Relaxed point defects in SnGeO4 (Cmmm)

Each is one defect in a periodic cell, named by the atoms that it adds and removes. Nearby atoms may have rearranged, and its site needn't be the most stable one. Unless it was free, the lattice is the bulk crystal's, which may come from another functional.

One interstitial Co atom (CoGe13O52Sn13, charge +4, atomic moments summing to 1 μB), loosely relaxed in r2SCAN:
79
Lattice="-6.4284 6.5445 3.0432 3.2142 3.2723 9.1296 3.2142 9.8168 0" pbc="T T T"
Ge 0.002 3.218 1.485
O -1.869 3.313 1.515
O -1.319 6.533 1.469
O 1.354 6.626 1.533
O 1.839 9.705 1.463
Ge -0.009 9.89 1.574
O -0.068 2.074 3.023
O 0.03 4.491 2.984
Sn -6.337 6.522 3.045
Sn -0.009 6.558 3.032
O -0.047 8.62 3.017
Sn 3.178 9.815 3.024
O -3.244 11.89 3.041
Sn 0.032 13.079 3.05
O -3.144 14.292 3.04
O -3.222 5.328 3.1
O -3.125 7.746 3.059
Sn -3.157 9.822 3.058
O 0.068 11.017 3.065
Ge -0.031 3.352 4.451
Ge 3.184 6.52 4.545
Ge 0.03 9.749 4.509
O -4.551 9.769 4.532
O -1.334 13.012 4.548
O 1.81 3.17 4.598
O -1.323 6.509 4.567
O -5.071 6.596 4.593
Ge -3.195 6.602 4.598
O 1.325 6.598 4.556
O 1.886 9.791 4.603
O -1.817 9.932 4.617
Ge -3.203 13.091 4.562
O 1.341 13.106 4.612
O 0.059 4.448 6.055
Sn 0.005 6.54 6.077
O 3.263 7.672 6.095
O -3.144 7.805 6.091
O -0.035 8.634 6.069
Sn 3.339 9.67 6.053
Sn -3.283 9.844 6.078
O -3.263 11.89 6.086
Sn -0.097 13.255 6.071
O -3.163 14.292 6.084
O 0.002 15.246 6.109
O 0.26 11.124 6.334
O 2.973 11.783 6.345
O 1.333 6.538 7.598
Ge 3.213 6.454 7.602
O -1.311 6.555 7.613
Ge -0.144 9.649 7.609
O 1.909 9.649 7.598
O 4.6 9.828 7.603
O -1.919 9.891 7.586
Co 1.618 11.455 7.604
O 5.155 13.018 7.626
O -1.364 13.082 7.609
O 1.327 13.262 7.611
Ge 3.381 13.26 7.602
O -1.86 16.465 7.568
Ge 0.023 16.456 7.609
O 0.265 11.129 8.859
O 2.975 11.786 8.874
O 3.166 5.289 9.121
Sn 0.017 6.553 9.133
O 3.233 7.664 9.102
Sn 3.331 9.655 9.138
Sn -3.203 9.819 9.128
O -3.256 11.855 9.11
O 3.27 14.275 9.142
O -0.027 15.238 9.117
O 0.064 17.6 9.145
O -0.035 8.646 9.157
Sn -0.102 13.241 9.159
O -1.786 9.923 10.614
O 1.35 13.117 10.608
O -1.332 12.988 10.686
O 1.912 16.312 10.656
Ge 0.052 16.39 10.667
Ge 0.053 9.736 10.763

One interstitial Ni atom (Ge13NiO52Sn13, charge +2, atomic moments summing to 1.9 μB), loosely relaxed in r2SCAN:
79
Lattice="-6.4284 6.5445 3.0432 3.2142 3.2723 9.1296 3.2142 9.8168 0" pbc="T T T"
O -1.861 3.236 1.539
Ge 0 3.283 1.52
O 1.307 6.532 1.519
O -1.351 6.581 1.523
Ge 0.001 9.817 1.53
O 1.872 9.848 1.522
Sn -0.022 6.547 3.045
O -3.251 7.75 3.038
Sn -3.259 9.825 3.035
O -3.241 14.294 3.047
O 0.013 2.093 3.072
O -0.06 4.488 3.056
O -3.17 5.335 3.081
Sn -6.382 6.536 3.067
O 3.197 7.759 3.072
O 0.057 8.61 3.053
Sn 3.169 9.85 3.065
O -0.006 11.006 3.067
O -3.187 11.884 3.056
Sn 0.041 13.074 3.065
Ge 0.063 3.334 4.545
O -1.911 9.755 4.54
Ge -0.072 9.761 4.542
O -1.382 13.143 4.513
O 1.899 3.339 4.563
O -5.086 6.531 4.61
O 1.317 6.504 4.561
Ge 3.165 6.494 4.57
Ge -3.21 6.601 4.563
O -1.338 6.598 4.575
O -4.57 9.865 4.578
Ge -3.268 13.106 4.553
O 1.882 9.951 4.692
O 1.332 12.955 4.695
O -0.011 4.468 6.098
Sn 0 6.545 6.093
O 3.145 7.672 6.097
O -3.217 7.778 6.098
O 0.012 8.621 6.092
Sn 3.451 9.618 6.09
Sn -3.211 9.833 6.083
O -0.228 11.03 6.089
Ni 1.608 11.453 6.096
O -3.184 11.902 6.077
O 3.443 11.875 6.102
Sn -0.236 13.287 6.1
O 0.07 15.235 6.094
O 1.884 9.95 7.496
O 1.333 12.956 7.499
O -1.827 16.324 7.55
O 1.911 3.334 7.65
O 1.336 6.492 7.614
Ge 3.209 6.488 7.627
O -1.314 6.586 7.628
O -1.898 9.75 7.627
Ge -0.062 9.754 7.645
Ge 3.287 13.144 7.648
Ge 0.051 16.414 7.621
O 4.597 9.763 7.677
O -1.385 13.126 7.684
Sn 0.023 6.543 9.148
O 3.171 7.754 9.109
O 0.061 8.602 9.135
Sn 3.174 9.831 9.125
O -0.012 10.996 9.117
O -3.211 11.856 9.136
O 3.222 11.901 9.123
Sn 0.045 13.055 9.128
O 3.158 14.295 9.136
O 0.019 15.146 9.117
O 3.251 5.339 9.152
Sn -3.216 9.801 9.151
O -0.028 17.549 9.158
O -1.343 13.103 10.624
O -1.856 9.769 10.655
Ge 0.001 9.806 10.67
O 1.344 13.058 10.668
Ge 0.055 16.344 10.68
O 1.908 16.374 10.672

One interstitial Ni atom (Ge13NiO52Sn13, charge +4), loosely relaxed in r2SCAN:
79
Lattice="-6.4284 6.5445 3.0432 3.2142 3.2723 9.1296 3.2142 9.8168 0" pbc="T T T"
Ge -0.002 3.223 1.494
O -1.87 3.322 1.514
O -1.313 6.532 1.47
O 1.358 6.631 1.538
O 1.838 9.697 1.453
Ge -0.014 9.877 1.567
O -0.075 2.066 3.024
O 0.035 4.484 2.997
Sn -6.322 6.525 3.046
Sn -0.011 6.548 3.036
O -0.049 8.613 3.016
Sn 3.165 9.811 3.022
O -3.25 11.889 3.041
Sn 0.034 13.077 3.048
O -3.139 14.291 3.037
O -3.227 5.328 3.094
O -3.121 7.747 3.059
Sn -3.147 9.822 3.06
O 0.068 11.016 3.06
Ge -0.042 3.333 4.47
Ge 3.18 6.524 4.547
O -4.554 9.768 4.527
Ge 0.032 9.75 4.506
O -1.339 13.001 4.542
O 1.802 3.153 4.605
O -1.324 6.503 4.569
O -5.068 6.595 4.6
Ge -3.191 6.597 4.594
O 1.326 6.609 4.557
O 1.887 9.791 4.604
O -1.818 9.938 4.627
Ge -3.204 13.09 4.561
O 1.331 13.105 4.615
Sn 3.347 9.677 6.043
O 0.06 4.45 6.062
Sn 0.005 6.544 6.077
O 3.261 7.679 6.102
O -3.142 7.8 6.085
O -0.032 8.64 6.072
Sn -3.299 9.842 6.081
O -3.271 11.891 6.088
Sn -0.109 13.249 6.068
O -3.157 14.29 6.081
O 0.009 15.24 6.11
O 0.246 11.123 6.334
O 2.994 11.797 6.332
O 1.33 6.536 7.599
Ge 3.208 6.458 7.607
O -1.308 6.559 7.613
Ge -0.157 9.66 7.606
O 1.917 9.676 7.596
O 4.605 9.826 7.6
O -1.931 9.892 7.581
Ni 1.619 11.458 7.601
O 5.171 13.023 7.63
O -1.372 13.086 7.611
O 1.323 13.241 7.61
Ge 3.398 13.261 7.604
O -1.854 16.464 7.557
Ge 0.028 16.454 7.606
O 0.253 11.125 8.859
O 2.994 11.795 8.875
O 3.163 5.294 9.129
Sn 0.018 6.555 9.134
O 3.228 7.67 9.104
O -0.035 8.649 9.15
Sn 3.339 9.661 9.142
Sn -3.202 9.819 9.125
O -3.258 11.86 9.112
O 3.268 14.275 9.14
O -0.024 15.232 9.111
O 0.066 17.595 9.145
Sn -0.111 13.233 9.165
O -1.779 9.936 10.607
O 1.345 13.115 10.605
O -1.338 12.986 10.696
O 1.911 16.307 10.655
Ge 0.056 16.385 10.666
Ge 0.063 9.741 10.755

One interstitial Ni atom (Ge13NiO52Sn13), loosely relaxed in r2SCAN:
79
Lattice="-6.4284 6.5445 3.0432 3.2142 3.2723 9.1296 3.2142 9.8168 0" pbc="T T T"
O -1.877 3.318 1.5
Ge 0.003 3.297 1.481
O -1.354 6.537 1.516
O 1.325 6.538 1.517
O 1.889 9.844 1.529
Ge -0.004 9.821 1.587
O 0.004 2.101 2.957
O 0.001 4.503 3.005
O -3.232 5.377 3.037
Sn -0.014 6.565 3.027
O -3.201 7.783 3.04
O 3.206 7.756 3.009
Sn -3.19 9.856 3.049
Sn 3.214 9.856 3.041
O -3.239 11.916 3.033
Sn 0.019 13.114 3.029
O -3.222 14.313 3.034
Sn -6.393 6.554 3.059
O -0.034 8.625 3.075
O 0.035 11.036 3.069
Ge 0.019 3.3 4.485
O 1.907 3.37 4.522
Ge 3.171 6.526 4.532
Ge -3.208 6.59 4.549
O 1.323 6.575 4.547
O -4.543 9.833 4.542
Ge -3.242 13.113 4.55
O -1.363 13.093 4.523
O -5.073 6.57 4.569
O -1.341 6.573 4.551
O 1.879 9.708 4.556
Ge 0.023 9.816 4.581
O -1.849 9.883 4.577
O 1.326 13.156 4.556
O 3.416 11.679 5.612
Sn 3.287 9.688 6.038
O 0.035 15.218 6.044
O 0.06 4.486 6.053
Sn -0.012 6.54 6.075
O 3.206 7.689 6.093
O -3.211 7.78 6.089
O -0.028 8.622 6.098
Sn -3.209 9.838 6.067
O 0.123 11.061 6.11
O -3.229 11.902 6.053
Sn -0.109 13.21 6.069
Ni 2.019 11.885 6.789
O -1.832 16.184 7.541
O -1.342 6.541 7.608
O 1.314 6.549 7.607
Ge 3.184 6.523 7.615
O 1.878 9.738 7.604
Ge -0.01 9.797 7.626
O -1.861 9.871 7.589
O 4.545 9.868 7.605
O -1.416 13.071 7.603
O 5.147 13.087 7.62
Ge 0.008 16.379 7.601
Ge 3.336 13.221 7.73
O 1.146 13.299 7.674
O 3.19 5.348 9.119
Sn -0.015 6.588 9.134
O 3.207 7.763 9.109
O -0.036 8.632 9.137
Sn -3.21 9.829 9.104
Sn 3.209 9.854 9.13
O 0.025 11.034 9.123
O -3.243 11.881 9.133
O 0.003 17.587 9.105
Sn -0.103 13.111 9.169
O 3.242 14.341 9.184
O -0.041 15.196 9.158
O 3.246 11.903 9.289
O -1.87 9.853 10.639
Ge -0.003 9.844 10.654
O -1.373 13.081 10.695
O 1.323 13.146 10.653
Ge -0.002 16.386 10.65
O 1.87 16.38 10.658

One interstitial Ni atom (Ge13NiO52Sn13, charge +1, atomic moments summing to 1 μB), loosely relaxed in r2SCAN:
79
Lattice="-6.4284 6.5445 3.0432 3.2142 3.2723 9.1296 3.2142 9.8168 0" pbc="T T T"
Ge -0.009 3.23 1.509
O -1.88 3.307 1.521
O -1.346 6.433 1.539
O 1.872 9.786 1.496
O 1.349 6.443 1.559
Ge -0.011 9.752 1.584
O -0.021 2.032 2.991
O 0.011 4.437 3.035
O 3.2 7.718 3.02
O -3.205 7.75 3.04
Sn -3.199 9.816 3.041
Sn 3.181 9.785 3.028
O -3.24 11.884 3.031
Sn 0.009 13.083 3.048
O -3.25 14.278 3.041
O -3.23 5.345 3.056
Sn -6.358 6.506 3.058
Sn -0.011 6.513 3.051
O -0.036 8.591 3.086
O 0.022 11.006 3.054
Ge -0.013 3.208 4.499
Ge 3.185 6.505 4.545
O -4.563 9.808 4.542
O -1.359 13.074 4.541
O 1.875 3.248 4.567
O -5.075 6.538 4.588
Ge -3.209 6.543 4.565
O -1.346 6.573 4.562
O 1.33 6.562 4.562
O 1.861 9.711 4.551
O -1.874 9.829 4.579
Ge 0 9.832 4.572
Ge -3.221 13.065 4.563
O 1.324 13.118 4.572
O 3.178 11.741 5.832
O 0.032 4.57 5.971
Sn 3.259 9.688 6.02
Sn -0.018 6.651 6.067
O -3.196 7.749 6.089
O 3.154 7.676 6.121
O 0.029 8.662 6.123
Sn -3.242 9.809 6.077
O 0.025 11.051 6.09
O -3.213 11.864 6.087
Sn -0.065 13.129 6.074
O 0.018 15.174 6.071
O 1.984 3.33 7.603
O 1.293 6.361 7.609
O -1.329 6.512 7.613
Ge 3.203 6.453 7.604
O -1.86 9.826 7.573
O 4.526 9.839 7.604
Ge -0.006 9.876 7.607
O 1.912 9.901 7.604
Ni 2.546 11.859 7.604
O -1.394 13.103 7.613
O 1.221 13.218 7.61
Ge 3.5 13.711 7.609
O -1.86 16.276 7.551
Ge 0 16.356 7.594
O 3.213 5.296 9.134
O 3.156 7.675 9.09
O 0.025 8.663 9.093
Sn -3.157 9.79 9.095
O 0.018 11.047 9.13
O -3.214 11.847 9.115
Sn -0.06 13.125 9.146
O -0.035 15.182 9.143
O -0.002 17.559 9.117
Sn -0.02 6.651 9.156
Sn 3.252 9.688 9.183
O 3.244 14.387 9.247
O 3.156 11.736 9.383
O -1.838 9.793 10.636
O 1.325 13.143 10.646
Ge 0.021 9.831 10.668
O -1.362 13.072 10.672
Ge -0.009 16.363 10.654
O 1.863 16.4 10.668

One interstitial Ni atom (Ge13NiO52Sn13, charge +3, atomic moments summing to 1 μB), loosely relaxed in r2SCAN:
79
Lattice="-6.4284 6.5445 3.0432 3.2142 3.2723 9.1296 3.2142 9.8168 0" pbc="T T T"
O -1.865 3.226 1.544
Ge -0.007 3.284 1.509
O 1.305 6.528 1.522
O -1.348 6.591 1.517
Ge 0.001 9.817 1.53
O 1.869 9.853 1.522
Sn -0.026 6.547 3.044
O -3.244 7.757 3.04
Sn -3.257 9.834 3.035
O -3.243 14.291 3.049
O 0.009 2.101 3.073
O -0.08 4.49 3.054
O -3.15 5.33 3.093
Sn -6.383 6.527 3.068
O 3.197 7.764 3.084
O 0.075 8.608 3.055
Sn 3.175 9.861 3.056
O -0.002 11.001 3.07
O -3.184 11.887 3.055
Sn 0.032 13.066 3.069
Ge 0.063 3.353 4.526
Ge -0.078 9.745 4.526
O -1.386 13.136 4.513
O 1.892 3.31 4.583
O -5.081 6.528 4.606
O 1.311 6.486 4.561
Ge 3.156 6.477 4.568
Ge -3.208 6.617 4.561
O -1.334 6.617 4.578
O -1.906 9.787 4.554
O -4.579 9.874 4.571
Ge -3.276 13.107 4.552
O 1.883 10.002 4.728
O 1.332 12.902 4.736
O -0.018 4.451 6.097
Sn 0 6.545 6.095
O 3.117 7.647 6.095
O -3.219 7.789 6.097
O 0.018 8.638 6.092
Sn 3.486 9.565 6.086
Sn -3.234 9.833 6.08
O -0.139 11.068 6.09
Ni 1.608 11.453 6.096
O 3.355 11.837 6.101
O -3.183 11.9 6.077
Sn -0.271 13.341 6.104
O 0.097 15.259 6.095
O 1.884 10.003 7.454
O 1.332 12.903 7.462
O -1.824 16.332 7.54
O 1.334 6.472 7.612
Ge 3.207 6.472 7.629
O -1.31 6.604 7.628
O -1.891 9.78 7.608
O 5.121 13.12 7.636
Ge 0.059 16.43 7.622
Ge -0.062 9.736 7.665
O 4.601 9.769 7.677
O -1.389 13.118 7.693
Ge 3.293 13.161 7.664
Sn 0.026 6.543 9.144
O 3.151 7.759 9.097
O 0.081 8.599 9.137
Sn 3.183 9.839 9.123
O -0.008 10.988 9.117
O -3.21 11.845 9.135
O 3.218 11.905 9.12
Sn 0.04 13.044 9.136
O 3.141 14.298 9.135
O 0.019 15.142 9.106
O 3.245 5.333 9.15
Sn -3.194 9.8 9.154
O -0.03 17.551 9.157
O -1.347 13.106 10.627
O -1.847 9.76 10.662
Ge 0.008 9.807 10.681
O 1.346 13.052 10.668
Ge 0.064 16.343 10.682
O 1.912 16.378 10.669
